Relaxed structures from a DFT study of C on Si's site near the interface of SiO2 on the polar faces of 4H-SiC

They can include metastable forms and reference structures, such as a clean host or a free molecule. Learned potentials proposed many of the starting structures, and made any amorphous part.

A periodic cell (C92H8O63Si119, charge -2), relaxed in HSE06:
282
Lattice="11.0972 0 0 -0.4268 11.089 0 -0.8096 0.6209 25.9901" pbc="T T T"
C 4.055 4.618 0.463
C 3.157 7.64 0.59
C 4.936 1.631 0.661
C 0.995 5.309 0.72
C 6.193 6.872 0.654
C 8.277 9.037 0.712
C 10.849 0.122 0.788
C 7.955 1.052 0.762
C 1.885 2.385 0.78
C 10.011 3.065 0.817
C 7.012 3.916 0.785
C 9.197 6.075 0.827
C 0.184 8.296 0.819
C 5.297 9.789 0.785
C 2.318 10.565 0.77
Si 3.631 2.908 1.239
Si 2.812 5.87 1.179
Si 5.679 5.191 1.308
Si 4.862 8.004 1.342
Si 1.905 8.814 1.347
Si 7.012 10.316 1.288
Si 1.464 0.667 1.401
Si 6.591 2.204 1.369
Si 0.617 3.601 1.402
Si 8.712 4.335 1.408
Si -0.201 6.581 1.448
Si 7.855 7.321 1.354
Si 9.982 9.502 1.394
Si 4.046 11.023 1.373
Si 9.626 1.375 1.522
C 4.448 6.34 2.992
C 2.919 5.89 3.095
C 3.622 2.895 3.171
C 5.595 5.236 3.173
C 7.881 7.32 3.239
C 4.835 7.891 3.195
C 1.913 8.799 3.238
C 7.004 10.291 3.205
C 1.472 0.668 3.276
C 6.572 2.192 3.254
C 0.641 3.642 3.277
C 8.696 4.38 3.28
C -0.174 6.568 3.3
C 10.001 9.521 3.272
C 4.043 10.994 3.253
C 9.596 1.395 3.353
Si 2.401 4.183 3.831
Si 6.534 8.505 3.843
Si 6.16 0.438 3.865
Si 3.198 1.167 3.862
Si 0.222 1.913 3.926
Si 8.281 2.651 3.898
Si 5.28 3.473 3.855
Si 10.438 4.858 3.896
Si 7.35 5.624 3.865
Si 1.586 7.051 3.862
Si 9.596 7.794 3.892
Si 3.633 9.217 3.873
Si 0.629 10.018 3.888
Si 8.71 10.74 3.905
C 2.352 4.133 5.748
C 6.585 8.56 5.749
C 6.17 0.422 5.761
C 3.189 1.173 5.768
C 0.204 1.902 5.803
C 8.294 2.637 5.78
C 5.31 3.394 5.761
C 10.442 4.851 5.779
C 7.434 5.601 5.762
C 1.505 7.071 5.763
C 9.587 7.804 5.778
C 3.613 9.295 5.774
C 0.625 10.028 5.784
C 8.722 10.754 5.787
C 4.461 6.35 5.904
Si 1.487 0.669 6.399
Si 9.578 1.399 6.379
Si 6.575 2.15 6.374
Si 3.617 2.904 6.385
Si 0.653 3.64 6.375
Si 8.718 4.373 6.37
Si 5.693 5.152 6.373
Si 2.819 5.862 6.389
Si -0.201 6.58 6.367
Si 7.856 7.326 6.361
Si 4.875 8.017 6.381
Si 1.92 8.789 6.389
Si 10.012 9.528 6.394
Si 7.007 10.268 6.389
Si 4.038 11.015 6.385
C 7.862 7.334 8.248
C 1.482 0.672 8.298
C 9.579 1.392 8.26
C 6.583 2.128 8.268
C 3.615 2.888 8.296
C 0.645 3.63 8.265
C 8.733 4.357 8.26
C 5.744 5.098 8.286
C 2.741 5.838 8.32
C -0.212 6.582 8.255
C 4.893 8.088 8.308
C 1.909 8.798 8.291
C 10.012 9.536 8.288
C 7.015 10.283 8.294
C 4.037 11.024 8.295
Si 10.043 3.108 8.842
Si 6.994 3.857 8.847
Si 9.162 6.117 8.822
Si 7.874 0.918 8.908
Si 4.883 1.655 8.935
Si 1.913 2.406 8.92
Si 4.037 4.617 8.918
Si 1.053 5.348 8.919
Si 6.158 6.831 8.89
Si 3.196 7.562 8.917
Si 0.201 8.299 8.897
Si 8.294 9.046 8.898
Si 5.31 9.788 8.931
Si 2.336 10.522 8.912
Si -0.662 11.267 8.901
C 10.054 3.091 10.712
C 6.99 3.84 10.704
C 9.162 6.12 10.678
C 7.88 0.922 10.829
C 1.908 2.41 10.835
C 4.039 4.608 10.838
C 1.045 5.339 10.836
C 6.167 6.831 10.799
C 3.192 7.569 10.835
C 0.194 8.294 10.797
C 8.296 9.046 10.802
C 5.312 9.793 10.844
C 2.329 10.525 10.81
C -0.666 11.273 10.801
C 4.881 1.652 10.876
Si 8.735 4.352 11.091
Si 1.473 0.676 11.403
Si 9.588 1.425 11.446
Si 5.773 5.091 11.386
Si 2.763 5.843 11.45
Si -0.26 6.559 11.396
Si 7.882 7.298 11.384
Si 1.898 8.799 11.415
Si 10.013 9.541 11.39
Si 7.022 10.281 11.439
Si 6.608 2.162 11.45
Si 3.602 2.902 11.496
Si 0.603 3.62 11.455
Si 4.902 8.062 11.46
Si 4.023 11.001 11.48
C 8.744 4.338 12.818
C 1.475 0.676 13.268
C 5.82 5.079 13.275
C -0.285 6.531 13.303
C 7.903 7.268 13.287
C 1.877 8.796 13.296
C 10.016 9.557 13.266
C 7.022 10.279 13.334
C 9.583 1.451 13.432
C 6.622 2.174 13.39
C 0.564 3.623 13.416
C 2.784 5.857 13.363
C 4.919 8.055 13.413
C 4.018 10.98 13.41
C 3.582 2.919 13.467
Si 10.196 4.791 13.845
Si 7.64 5.434 13.79
Si 9.597 7.812 13.843
Si 8.358 2.88 13.871
Si 4.554 6.296 13.918
Si 1.421 7.07 13.891
Si 0.617 10.044 13.879
Si 8.73 10.774 13.926
Si 6.17 0.427 13.963
Si 3.16 1.147 13.961
Si 0.223 1.871 13.99
Si 5.349 3.412 13.958
Si 2.247 4.194 14.035
Si 6.664 8.524 13.957
Si 3.555 9.214 14.029
C 8.722 4.404 15.134
H 1.261 7.143 15.34
O 9.541 7.943 15.478
O 0.668 10.209 15.529
O 6.062 0.433 15.584
O 2.948 1.027 15.595
O 5.506 3.624 15.595
O 4.785 6.16 15.554
O 6.991 8.559 15.593
O 8.736 10.511 15.562
O 0.421 1.651 15.657
O 1.992 4.48 15.658
O 3.321 8.94 15.654
Si 8.487 9 16.118
Si 1.524 0.539 16.213
H 8.703 4.443 16.219
Si 5.177 4.911 16.513
Si 6.21 0.746 17.142
H 10.384 1.75 17.066
Si 2.394 5.132 17.087
O 2.435 6.747 17.094
Si 3.068 8.243 17.105
O 7.439 1.772 17.328
O 3.873 4.573 17.408
O 4.876 1.461 17.736
O 6.26 5.272 17.654
O 8.742 8.939 17.689
O 4.524 8.183 17.793
O 1.218 11.484 17.816
O 10.009 1.548 17.933
O 6.053 10.407 17.871
O 2.074 9.09 18.065
O 1.495 4.585 18.314
Si 8.601 2.151 18.382
O 8.703 3.773 18.508
Si 5.562 9.068 18.639
O 8.929 6.472 18.709
Si 8.376 7.982 18.93
Si 1.469 10.313 18.935
O 6.766 8.07 19.04
Si 4.534 2.211 19.133
Si 5.861 5.029 19.244
O 2.974 2.6 19.259
O 5.463 3.478 19.41
Si 8.681 5.065 19.486
Si 1.871 3.708 19.639
O 0.057 10.011 19.646
H 4.816 5.929 19.72
O 8.176 1.453 19.775
O 4.841 9.549 19.985
O 7.204 5.218 20.128
O 0.514 3.004 20.169
O 2.499 10.653 20.159
O 4.942 1.155 20.272
O 9.037 8.587 20.255
O 9.772 4.841 20.643
Si 4.048 10.76 20.676
Si 10.085 9.676 20.814
O 2.428 4.65 20.855
Si 8.667 1.154 21.282
Si -0.518 3.589 21.289
O 9.241 10.966 21.297
O 9.542 2.448 21.724
O 1.037 6.673 21.743
O -0.24 8.994 22.054
O 7.338 0.933 22.189
Si 1.659 5.235 22.171
O 4.525 10.678 22.214
O 0.421 4.197 22.472
Si 0.198 7.617 22.763
Si 5.622 11.528 23.078
O 9.97 6.785 23.217
O 2.55 5.477 23.482
O 5.213 1.566 23.829
O 1.176 7.917 24.007
O 8.829 4.464 24.128
O 4.147 3.698 24.212
O 3.948 8.219 24.249
O 6.688 8.269 24.25
O 9.742 2.044 24.343
O 5.067 6.016 24.268
O 2.357 10.133 24.312
O 6.18 10.664 24.297
O 2.632 1.595 24.382
O 8.716 10.393 24.355
O -0.004 11.283 24.352
Si 9.59 5.879 24.503
Si 3.696 5.169 24.608
Si 4.085 2.213 24.775
Si 5.329 7.53 24.806
Si 2.452 8.583 24.762
Si 7.323 9.677 24.853
Si 1.499 11.336 24.926
Si 9.629 11.646 24.924
Si 8.787 3.134 25.093
O -0.093 5.672 25.292
O 7.442 2.148 25.367
O 8.555 6.77 25.376
H 0.99 3.014 25.677
H 6.245 4.516 25.681
H -0.648 8.872 25.715
H 4.459 10.434 25.683

A periodic cell (C92H8O63Si119, charge +2), relaxed in HSE06:
282
Lattice="11.0972 0 0 -0.4268 11.089 0 -0.8096 0.6209 25.9901" pbc="T T T"
C 4.025 4.629 0.527
C 3.142 7.609 0.647
C 4.911 1.611 0.672
C 0.87 5.272 0.679
C 6.138 6.862 0.715
C 8.252 9.037 0.717
C 10.826 0.118 0.778
C 7.917 1.05 0.757
C 1.861 2.376 0.768
C 9.957 3.046 0.798
C 9.147 6.062 0.796
C 0.163 8.296 0.808
C 2.297 10.554 0.772
C 6.956 3.919 0.879
C 5.271 9.759 0.868
Si 2.705 5.842 1.117
Si 3.606 2.881 1.24
Si 7.835 7.333 1.345
Si 1.877 8.819 1.348
Si 7.004 10.319 1.287
Si 1.437 0.654 1.387
Si 6.553 2.179 1.39
Si 0.556 3.552 1.373
Si 8.695 4.322 1.404
Si 5.665 5.187 1.362
Si -0.264 6.597 1.412
Si 4.852 8.011 1.397
Si 9.961 9.509 1.38
Si 4.011 11.019 1.385
Si 9.598 1.358 1.504
C 2.449 5.745 3.005
C 3.616 2.886 3.168
C 0.579 3.597 3.25
C 7.885 7.323 3.233
C 1.911 8.8 3.236
C 7.01 10.312 3.207
C 1.465 0.665 3.267
C 9.578 1.387 3.339
C 6.555 2.191 3.272
C 8.699 4.363 3.274
C 5.558 5.305 3.321
C -0.227 6.549 3.26
C 4.854 7.832 3.339
C 10 9.525 3.263
C 4.036 10.984 3.265
Si 2.317 4.057 3.838
Si 6.153 0.44 3.89
Si 3.185 1.148 3.876
Si 0.194 1.872 3.93
Si 8.277 2.633 3.911
Si 5.268 3.434 3.903
Si 10.427 4.838 3.902
Si 7.459 5.63 3.898
Si 1.478 7.11 3.871
Si 9.59 7.824 3.897
Si 6.63 8.574 3.876
Si 3.609 9.25 3.921
Si 0.619 10.032 3.893
Si 8.718 10.749 3.916
C 4.864 6.471 4.019
C 4.572 6.381 5.505
C 2.362 4.126 5.717
C 1.516 7.078 5.733
C 6.619 8.578 5.744
C 6.175 0.418 5.768
C 3.19 1.172 5.766
C 0.21 1.901 5.793
C 8.302 2.634 5.779
C 5.315 3.378 5.77
C 10.456 4.851 5.766
C 7.467 5.602 5.756
C 9.604 7.807 5.765
C 3.612 9.309 5.784
C 0.631 10.03 5.777
C 8.735 10.758 5.785
Si 2.795 5.847 6.317
Si 1.489 0.67 6.419
Si 9.588 1.399 6.4
Si 6.596 2.133 6.4
Si 3.62 2.884 6.41
Si 0.649 3.629 6.389
Si 8.747 4.354 6.39
Si 5.76 5.095 6.356
Si -0.203 6.574 6.382
Si 7.886 7.333 6.388
Si 4.908 8.097 6.367
Si 1.914 8.808 6.412
Si 10.022 9.537 6.414
Si 7.032 10.294 6.418
Si 4.044 11.035 6.415
C 8.747 4.363 8.248
C 5.734 5.128 8.221
C 2.807 5.854 8.215
C -0.191 6.587 8.239
C 7.882 7.339 8.242
C 4.904 8.058 8.244
C 1.49 0.674 8.293
C 9.59 1.396 8.259
C 6.592 2.13 8.265
C 3.623 2.888 8.287
C 0.663 3.634 8.25
C 1.919 8.8 8.281
C 10.025 9.539 8.283
C 7.028 10.286 8.292
C 4.046 11.025 8.292
Si 7.006 3.862 8.837
Si 9.183 6.118 8.834
Si 7.889 0.925 8.933
Si 1.922 2.403 8.937
Si 10.057 3.109 8.859
Si 4.051 4.611 8.915
Si 1.081 5.353 8.894
Si 6.183 6.837 8.894
Si 3.207 7.572 8.912
Si 0.211 8.307 8.913
Si 8.312 9.054 8.918
Si 5.323 9.79 8.928
Si 2.343 10.528 8.929
Si -0.652 11.271 8.921
Si 4.895 1.655 8.957
C 10.069 3.098 10.707
C 6.994 3.856 10.677
C 9.18 6.125 10.669
C 7.891 0.929 10.828
C 1.921 2.413 10.827
C 4.052 4.615 10.81
C 1.077 5.349 10.797
C 6.181 6.835 10.777
C 3.209 7.569 10.807
C 0.207 8.299 10.788
C 8.309 9.05 10.798
C 5.322 9.785 10.82
C 2.34 10.528 10.803
C -0.656 11.279 10.799
C 4.892 1.655 10.869
Si 8.746 4.359 11.095
Si 1.484 0.679 11.415
Si 5.785 5.099 11.392
Si -0.238 6.564 11.397
Si 7.898 7.303 11.393
Si 1.911 8.802 11.422
Si 10.027 9.547 11.403
Si 7.033 10.284 11.448
Si 9.601 1.431 11.466
Si 6.618 2.17 11.459
Si 3.613 2.907 11.507
Si 0.62 3.628 11.459
Si 2.782 5.848 11.455
Si 4.915 8.063 11.469
Si 4.034 11.001 11.489
C 8.75 4.339 12.813
C 1.489 0.681 13.262
C 5.83 5.084 13.262
C 2.798 5.861 13.35
C -0.27 6.531 13.288
C 7.915 7.27 13.278
C 1.892 8.797 13.287
C 10.03 9.56 13.262
C 7.031 10.283 13.328
C 9.595 1.455 13.429
C 6.633 2.181 13.38
C 0.576 3.63 13.401
C 4.932 8.056 13.4
C 4.031 10.981 13.401
C 3.594 2.926 13.457
Si 10.206 4.794 13.843
Si 7.651 5.438 13.792
Si 9.61 7.815 13.845
Si 8.368 2.884 13.877
Si 4.568 6.299 13.923
Si 1.435 7.073 13.893
Si 0.632 10.049 13.885
Si 8.742 10.775 13.933
Si 6.18 0.432 13.972
Si 3.173 1.15 13.964
Si 0.238 1.876 13.995
Si 5.361 3.418 13.963
Si 2.257 4.201 14.043
Si 6.678 8.527 13.962
Si 3.567 9.215 14.038
C 8.733 4.41 15.13
H 1.273 7.142 15.339
O 4.805 6.16 15.545
O 9.554 7.942 15.47
O 0.684 10.218 15.523
O 6.065 0.45 15.582
O 2.962 1.032 15.589
O 0.439 1.661 15.649
O 5.525 3.633 15.586
O 7.008 8.559 15.585
O 3.334 8.932 15.647
O 8.749 10.509 15.558
O 1.993 4.489 15.651
Si 8.503 8.999 16.128
Si 1.539 0.547 16.22
H 8.717 4.451 16.215
Si 5.189 4.913 16.521
H 10.404 1.768 17.116
Si 2.401 5.134 17.094
O 2.444 6.747 17.081
Si 3.077 8.243 17.113
Si 6.221 0.746 17.151
O 7.453 1.771 17.324
O 3.879 4.564 17.394
O 6.27 5.275 17.656
O 8.765 8.939 17.692
O 4.89 1.453 17.758
O 4.531 8.186 17.797
O 1.227 11.495 17.818
O 6.071 10.399 17.855
O 10.015 1.537 17.967
O 2.074 9.095 18.053
O 1.511 4.586 18.329
Si 8.602 2.153 18.39
O 8.712 3.774 18.512
Si 5.581 9.065 18.636
O 8.952 6.473 18.709
Si 8.393 7.979 18.933
Si 1.478 10.317 18.931
O 6.784 8.068 19.038
Si 4.554 2.215 19.152
O 2.993 2.603 19.286
Si 5.874 5.037 19.251
O 5.48 3.484 19.421
Si 8.689 5.07 19.483
Si 1.885 3.705 19.649
H 4.822 5.934 19.722
O 0.071 10.023 19.66
O 8.159 1.461 19.788
O 4.876 9.557 19.99
O 7.217 5.229 20.135
O 0.53 3.004 20.194
O 2.514 10.649 20.154
O 4.956 1.164 20.305
O 9.055 8.584 20.265
O 9.776 4.844 20.653
Si 4.059 10.758 20.661
Si 10.088 9.69 20.807
O 2.427 4.652 20.885
Si 8.668 1.157 21.279
Si -0.522 3.588 21.285
O 9.238 10.969 21.318
O 9.541 2.448 21.747
O 1.054 6.696 21.784
O -0.242 9.023 22.08
O 7.352 0.923 22.229
Si 1.639 5.233 22.173
O 4.511 10.661 22.223
O 0.395 4.215 22.497
Si 0.179 7.638 22.755
Si 5.61 11.518 23.053
O 9.944 6.799 23.207
O 2.513 5.479 23.529
O 5.202 1.558 23.834
O 8.762 4.462 24.123
O 1.11 7.908 24.076
O 9.692 2.031 24.349
O 4.13 3.696 24.288
O 5.066 5.991 24.343
O 3.908 8.177 24.295
O 6.657 8.248 24.319
O 6.13 10.661 24.325
O 2.608 1.589 24.398
Si 9.538 5.872 24.443
O 2.359 10.114 24.363
O 8.691 10.373 24.368
O -0.025 11.269 24.359
Si 3.669 5.17 24.606
Si 4.074 2.187 24.76
Si 5.296 7.517 24.829
Si 2.412 8.559 24.767
Si 7.286 9.686 24.844
Si 1.478 11.327 24.913
Si 9.602 11.634 24.898
Si 8.727 3.121 25.058
O -0.155 5.639 25.289
O 7.367 2.17 25.375
O 8.535 6.764 25.368
H 0.98 2.999 25.662
H -0.659 8.884 25.703
H 6.128 4.575 25.773
H 4.419 10.321 25.764

A periodic cell (C91H8O63Si120), relaxed in r2SCAN:
282
Lattice="11.0972 0 0 -0.4268 11.089 0 -0.8096 0.6209 25.9901" pbc="T T T"
C 4.061 4.632 0.474
C 4.931 1.632 0.642
C 3.171 7.626 0.598
C 7.958 1.042 0.733
C 0.978 5.303 0.724
C 6.164 6.863 0.667
C 8.277 9.025 0.695
C 10.85 0.112 0.759
C 1.885 2.381 0.754
C 10.012 3.054 0.782
C 7.026 3.896 0.779
C 9.187 6.067 0.811
C 0.185 8.289 0.797
C 5.301 9.806 0.783
C 2.318 10.558 0.751
Si 2.771 5.857 1.15
Si 3.626 2.9 1.223
Si 6.593 2.179 1.343
Si 5.724 5.143 1.272
Si 7.853 7.319 1.341
Si 4.875 8.065 1.31
Si 1.9 8.814 1.332
Si 7.03 10.317 1.262
Si 1.46 0.66 1.375
Si 0.607 3.582 1.375
Si 8.732 4.32 1.385
Si -0.219 6.583 1.429
Si 9.984 9.498 1.372
Si 4.035 11.037 1.356
Si 9.631 1.366 1.489
C 2.909 5.886 3.111
C 6.584 2.176 3.23
C 3.62 2.888 3.159
C 5.606 5.225 3.169
C 7.884 7.317 3.229
C 4.84 7.908 3.19
C 1.906 8.804 3.228
C 7.015 10.299 3.184
C 4.043 11.007 3.236
C 1.47 0.667 3.257
C 9.599 1.39 3.324
C 0.632 3.629 3.253
C 8.711 4.364 3.257
C -0.19 6.564 3.282
C 10.001 9.519 3.256
C 4.446 6.336 3.569
Si 5.289 3.423 3.838
Si 2.373 4.145 3.818
Si 1.54 7.068 3.85
Si 6.571 8.534 3.831
Si 6.167 0.432 3.858
Si 3.188 1.166 3.856
Si 0.215 1.901 3.917
Si 8.293 2.637 3.888
Si 10.443 4.848 3.889
Si 7.401 5.611 3.851
Si 9.594 7.8 3.887
Si 3.613 9.261 3.86
Si 0.62 10.025 3.88
Si 8.721 10.745 3.896
Si 4.454 6.344 5.449
C 5.335 3.314 5.746
C 2.303 4.081 5.737
C 7.511 5.575 5.748
C 6.633 8.608 5.736
C 6.179 0.401 5.754
C 3.178 1.192 5.76
C 0.192 1.883 5.793
C 8.305 2.624 5.772
C 10.46 4.841 5.77
C 1.427 7.093 5.752
C 9.566 7.812 5.77
C 3.586 9.37 5.761
C 0.62 10.031 5.776
C 8.739 10.765 5.778
Si 1.481 0.669 6.405
Si 9.584 1.391 6.39
Si 6.601 2.104 6.382
Si 3.613 2.898 6.393
Si 0.626 3.6 6.384
Si 8.764 4.347 6.377
Si 5.866 4.98 6.409
Si 2.583 5.795 6.439
Si -0.252 6.585 6.375
Si 7.86 7.327 6.369
Si 4.926 8.249 6.424
Si 1.903 8.804 6.396
Si 10.011 9.533 6.401
Si 7.044 10.293 6.397
Si 4.029 11.063 6.392
C 7.86 7.333 8.247
C 1.48 0.672 8.299
C 9.58 1.391 8.267
C 6.588 2.123 8.272
C 3.615 2.889 8.294
C 0.641 3.625 8.27
C 8.737 4.353 8.261
C 5.741 5.1 8.28
C 2.737 5.838 8.321
C -0.221 6.581 8.258
C 4.891 8.088 8.304
C 1.905 8.8 8.288
C 10.011 9.536 8.289
C 7.02 10.284 8.296
C 4.036 11.03 8.296
Si 9.158 6.112 8.843
Si 7.88 0.917 8.933
Si 1.91 2.402 8.937
Si 10.041 3.103 8.869
Si 7.005 3.847 8.87
Si 4.032 4.608 8.929
Si 1.034 5.342 8.943
Si 6.166 6.835 8.9
Si 3.184 7.572 8.928
Si 0.195 8.301 8.913
Si 8.297 9.047 8.916
Si 2.333 10.527 8.927
Si -0.662 11.266 8.919
Si 4.886 1.657 8.953
Si 5.314 9.804 8.952
C 10.051 3.094 10.731
C 6.99 3.844 10.717
C 9.158 6.119 10.694
C 7.88 0.923 10.845
C 1.908 2.411 10.846
C 4.037 4.612 10.839
C 1.042 5.342 10.848
C 6.164 6.831 10.8
C 3.191 7.57 10.836
C 0.192 8.296 10.807
C 8.295 9.046 10.814
C 2.328 10.527 10.818
C -0.667 11.275 10.814
C 4.882 1.655 10.885
C 5.312 9.793 10.851
Si 8.735 4.354 11.13
Si 1.472 0.677 11.428
Si 5.771 5.093 11.41
Si -0.263 6.563 11.423
Si 7.879 7.301 11.41
Si 1.895 8.802 11.437
Si 10.013 9.544 11.417
Si 9.588 1.425 11.474
Si 6.607 2.162 11.476
Si 3.601 2.904 11.517
Si 0.602 3.62 11.481
Si 2.762 5.846 11.473
Si 4.9 8.063 11.482
Si 7.023 10.282 11.465
Si 4.02 11.003 11.5
C 8.741 4.34 12.854
C 1.476 0.679 13.286
C 5.814 5.081 13.293
C -0.288 6.537 13.325
C 7.899 7.273 13.309
C 1.877 8.798 13.312
C 10.015 9.56 13.288
C 6.619 2.176 13.41
C 0.564 3.626 13.434
C 2.781 5.861 13.38
C 4.917 8.056 13.427
C 7.021 10.281 13.353
C 4.017 10.982 13.421
C 9.584 1.453 13.455
C 3.582 2.922 13.481
Si 7.635 5.44 13.826
Si 8.355 2.88 13.911
Si 10.195 4.795 13.882
Si 4.552 6.3 13.946
Si 1.42 7.075 13.919
Si 9.594 7.818 13.876
Si 0.617 10.047 13.909
Si 6.167 0.427 13.988
Si 3.162 1.149 13.984
Si 0.225 1.875 14.017
Si 5.346 3.413 13.986
Si 6.66 8.528 13.989
Si 8.729 10.779 13.956
Si 2.247 4.196 14.063
Si 3.554 9.217 14.053
C 8.717 4.41 15.179
H 1.261 7.15 15.366
O 9.535 7.952 15.508
O 6.049 0.424 15.604
O 2.958 1.031 15.617
O 5.505 3.624 15.62
O 4.786 6.164 15.577
O 6.984 8.568 15.623
O 0.672 10.214 15.556
O 8.733 10.524 15.59
O 0.429 1.661 15.679
O 1.994 4.48 15.68
O 3.323 8.942 15.671
Si 1.533 0.547 16.245
Si 8.482 9.013 16.159
H 8.695 4.451 16.264
Si 5.18 4.914 16.546
H 10.394 1.743 17.11
Si 2.393 5.13 17.119
O 2.435 6.747 17.118
Si 3.076 8.242 17.131
Si 6.216 0.742 17.164
O 7.44 1.783 17.323
O 3.874 4.569 17.435
O 6.271 5.281 17.675
O 8.748 8.964 17.727
O 4.879 1.447 17.765
O 4.54 8.172 17.8
O 1.226 11.507 17.846
O 6.079 10.401 17.886
O 10.005 1.522 17.968
O 2.09 9.105 18.084
O 1.487 4.571 18.337
Si 8.597 2.152 18.392
O 8.719 3.774 18.521
O 8.944 6.481 18.707
Si 5.573 9.061 18.652
Si 8.384 7.985 18.956
Si 1.474 10.325 18.956
O 6.772 8.06 19.065
Si 4.551 2.209 19.162
O 2.987 2.594 19.288
Si 5.88 5.034 19.271
O 5.485 3.478 19.427
Si 8.699 5.074 19.49
O 0.053 10.015 19.65
Si 1.874 3.693 19.659
H 4.83 5.929 19.748
O 8.143 1.455 19.784
O 4.839 9.548 19.992
O 0.521 2.985 20.205
O 7.228 5.225 20.15
O 2.494 10.665 20.19
O 4.96 1.158 20.311
O 9.041 8.584 20.292
O 9.803 4.867 20.645
Si 4.049 10.759 20.688
Si 10.084 9.696 20.821
O 2.428 4.649 20.875
Si 8.658 1.168 21.283
Si -0.521 3.599 21.3
O 9.245 10.99 21.311
O 9.512 2.477 21.734
O 1.044 6.701 21.739
O -0.231 9.036 22.077
O 7.343 0.928 22.217
Si 1.646 5.252 22.167
O 4.517 10.656 22.236
O 0.407 4.221 22.498
Si 0.194 7.642 22.748
Si 5.618 11.518 23.075
O 9.967 6.8 23.198
O 2.535 5.519 23.492
O 5.216 1.566 23.834
O 1.149 7.919 24.03
O 8.837 4.466 24.099
O 4.111 3.699 24.209
O 3.943 8.188 24.245
O 9.766 2.037 24.318
O 5.084 5.992 24.285
O 6.688 8.249 24.256
O 2.389 10.124 24.32
O 8.71 10.381 24.328
O 6.159 10.654 24.317
O -0.001 11.241 24.329
O 2.616 1.59 24.365
Si 9.598 5.882 24.47
Si 3.683 5.177 24.586
Si 4.072 2.207 24.748
Si 2.447 8.566 24.744
Si 5.329 7.515 24.793
Si 7.32 9.67 24.831
Si 1.499 11.322 24.898
Si 9.633 11.63 24.885
Si 8.797 3.128 25.044
O 7.442 2.148 25.323
O -0.082 5.671 25.279
O 8.557 6.77 25.353
H 0.993 3.012 25.649
H 6.241 4.512 25.674
H -0.645 8.863 25.692
H 4.456 10.427 25.68
